Relaxed surfaces of YZnPtAu (F-43m)

Miller indices refer to the conventional cell with roughly a = 6.6 Å. A slab's termination, or an adsorbate's site, needn't be the most stable one. Unless it was free, the lattice is the bulk crystal's, which may come from another functional.

A (110) slab (7 Au, 7 Pt, 7 Y and 7 Zn atoms), relaxed in r2SCAN+rVV10 with the first 12 atoms held:
28
Lattice="4.7034 0 0 0 6.6517 0 0 0 29.4103" pbc="T T F"
Y 0 0 12.353
Pt 2.352 1.663 12.353
Zn 0 3.326 12.353
Au 2.352 4.989 12.353
Zn 2.352 0 14.705
Au 0 1.663 14.705
Y 2.352 3.326 14.705
Pt 0 4.989 14.705
Y 0 0 17.057
Pt 2.352 1.663 17.057
Zn 0 3.326 17.057
Au 2.352 4.989 17.057
Au 2.352 3.829 7.04
Zn 0 2.519 7.397
Y 0 5.801 7.601
Pt 2.352 1.099 7.872
Au 0 1.233 9.69
Y 2.352 3.174 9.871
Zn 2.352 6.413 10.047
Pt 0 4.877 10.214
Pt 0 4.877 19.196
Zn 2.352 6.413 19.363
Y 2.352 3.174 19.539
Au 0 1.233 19.72
Pt 2.352 1.099 21.538
Y 0 5.801 21.81
Zn 0 2.519 22.014
Au 2.352 3.829 22.37

A (331) slab (14 Au, 14 Pt, 14 Y and 14 Zn atoms), relaxed in r2SCAN+rVV10 with the first 22 atoms held:
56
Lattice="9.4069 0 0 2.3517 10.2509 0 0 0 25.982" pbc="T T F"
Y 4.703 7.553 11.083
Y 9.407 7.553 11.083
Au 2.352 5.935 11.465
Au 7.055 5.935 11.465
Zn 4.703 4.316 11.846
Zn 9.407 4.316 11.846
Pt 2.352 2.698 12.228
Pt 7.055 2.698 12.228
Y 4.703 1.079 12.609
Y 9.407 1.079 12.609
Au 4.703 9.711 12.991
Au 9.407 9.711 12.991
Zn 2.352 8.093 13.372
Zn 7.055 8.093 13.372
Pt 4.703 6.474 13.754
Pt 9.407 6.474 13.754
Y 2.352 4.856 14.135
Y 7.055 4.856 14.135
Au 4.703 3.237 14.517
Au 9.407 3.237 14.517
Zn 2.352 1.619 14.898
Zn 7.055 1.619 14.898
Au 4.709 7.486 8.067
Au 9.401 7.753 8.109
Y 2.528 9.442 8.123
Y 6.88 9.471 8.148
Pt 2.346 1.011 8.154
Zn 2.313 6.49 8.833
Zn 7.09 6.485 8.825
Y 2.311 3.512 9.527
Pt 4.7 5.159 9.486
Pt 9.4 5.274 9.47
Au 4.772 1.739 9.595
Au 9.317 1.652 9.6
Y 7.083 3.509 9.58
Zn 7.035 0.412 10.378
Zn 2.356 0.44 10.565
Pt 2.345 9.179 10.851
Pt 7.066 9.191 10.859
Pt 2.567 10.025 15.196
Pt 6.802 10.02 15.191
Y 9.386 8.571 15.585
Y 4.689 8.05 15.887
Pt 2.317 3.467 16.643
Pt 7.049 3.577 16.565
Zn 4.678 4.987 16.601
Zn 9.408 5.03 16.681
Au 2.435 6.261 17.015
Au 6.944 6.307 17.043
Y 4.868 1.816 17.172
Y 9.236 1.829 17.176
Au 2.352 0.316 17.276
Zn 2.233 8.831 17.597
Zn 7.13 8.864 17.602
Pt 9.404 7.331 17.883
Au 9.388 10.172 18.159

A (311) slab (14 Au, 14 Pt, 14 Y and 14 Zn atoms), relaxed in r2SCAN+rVV10 with the first 22 atoms held:
56
Lattice="8.1466 0 0 2.7155 9.0064 0 0 0 29.3389" pbc="T T F"
Pt 6.789 2.866 12.163
Pt 8.147 7.369 12.163
Zn 4.073 3.684 12.664
Zn 5.431 8.188 12.664
Au 0 0 13.165
Au 1.358 4.503 13.165
Y 5.431 0.819 13.667
Y 6.789 5.322 13.667
Pt 2.716 1.638 14.168
Pt 4.073 6.141 14.168
Zn 8.147 2.456 14.669
Zn 9.504 6.96 14.669
Au 5.431 3.275 15.171
Au 6.789 7.778 15.171
Y 2.716 4.094 15.672
Y 4.073 8.597 15.672
Pt 6.789 0.409 16.174
Pt 8.147 4.913 16.174
Zn 4.073 1.228 16.675
Zn 5.431 5.731 16.675
Au 1.358 2.047 17.176
Au 2.716 6.55 17.176
Y 2.752 8.946 8.28
Pt 7.11 5.203 8.378
Pt 5.535 0.798 8.482
Au 8.908 3.041 8.732
Au 9.881 6.014 8.715
Zn 2.931 1.523 8.813
Zn 4.506 6.031 8.771
Y 7.188 7.608 9.531
Y 5.767 3.214 9.578
Pt 3.104 3.98 10.182
Pt 4.533 8.44 10.241
Zn 8.092 4.912 10.803
Zn 6.641 0.46 10.884
Au 4.013 1.247 11.227
Au 5.377 5.752 11.262
Y 1.255 2.055 11.476
Y 2.625 6.596 11.456
Y 6.78 2.856 17.778
Y 8.1 7.416 17.755
Pt 4.126 3.708 17.928
Pt 5.415 8.246 18.129
Zn 10.84 8.952 18.439
Zn 1.446 4.477 18.541
Y 3.347 1.734 19.728
Y 4.271 5.87 19.741
Au 7.18 5.288 19.827
Pt 8.616 2.339 19.958
Pt 9.729 6.755 20.025
Au 6.16 0.465 20.149
Zn 6.763 7.82 20.441
Au 4.049 8.719 20.625
Zn 6.302 2.992 20.849
Y 9.327 4.465 21.535
Au 4.018 3.757 21.79

A (111) slab (8 Au, 8 Pt, 8 Y and 8 Zn atoms), relaxed in r2SCAN+rVV10 with the first 14 atoms held:
32
Lattice="4.7034 0 0 0 8.1466 0 0 0 30.6614" pbc="T T F"
Pt 0 0 12.45
Pt 2.352 4.073 12.45
Y 0 2.716 13.411
Y 2.352 6.789 13.411
Au 2.352 1.358 14.371
Au 0 5.431 14.371
Zn 0 0 15.331
Zn 2.352 4.073 15.331
Pt 0 2.716 16.291
Pt 2.352 6.789 16.291
Y 2.352 1.358 17.251
Y 0 5.431 17.251
Au 0 0 18.211
Au 2.352 4.073 18.211
Zn 0 2.716 8.046
Pt 2.352 1.369 8.933
Y 0 7.885 8.891
Pt 0 5.13 8.999
Y 2.352 4.025 9.699
Au 2.352 6.958 10.417
Au 0 2.13 10.587
Zn 2.352 1.329 11.616
Zn 0 5.514 11.56
Zn 0 2.571 19.022
Zn 2.352 6.698 19.041
Pt 2.352 0.98 20.022
Pt 0 5.011 20.013
Y 0 7.594 21.13
Y 2.352 4.259 21.341
Au 0 2.375 21.634
Zn 2.352 1.366 22.512
Au 2.352 6.891 22.854
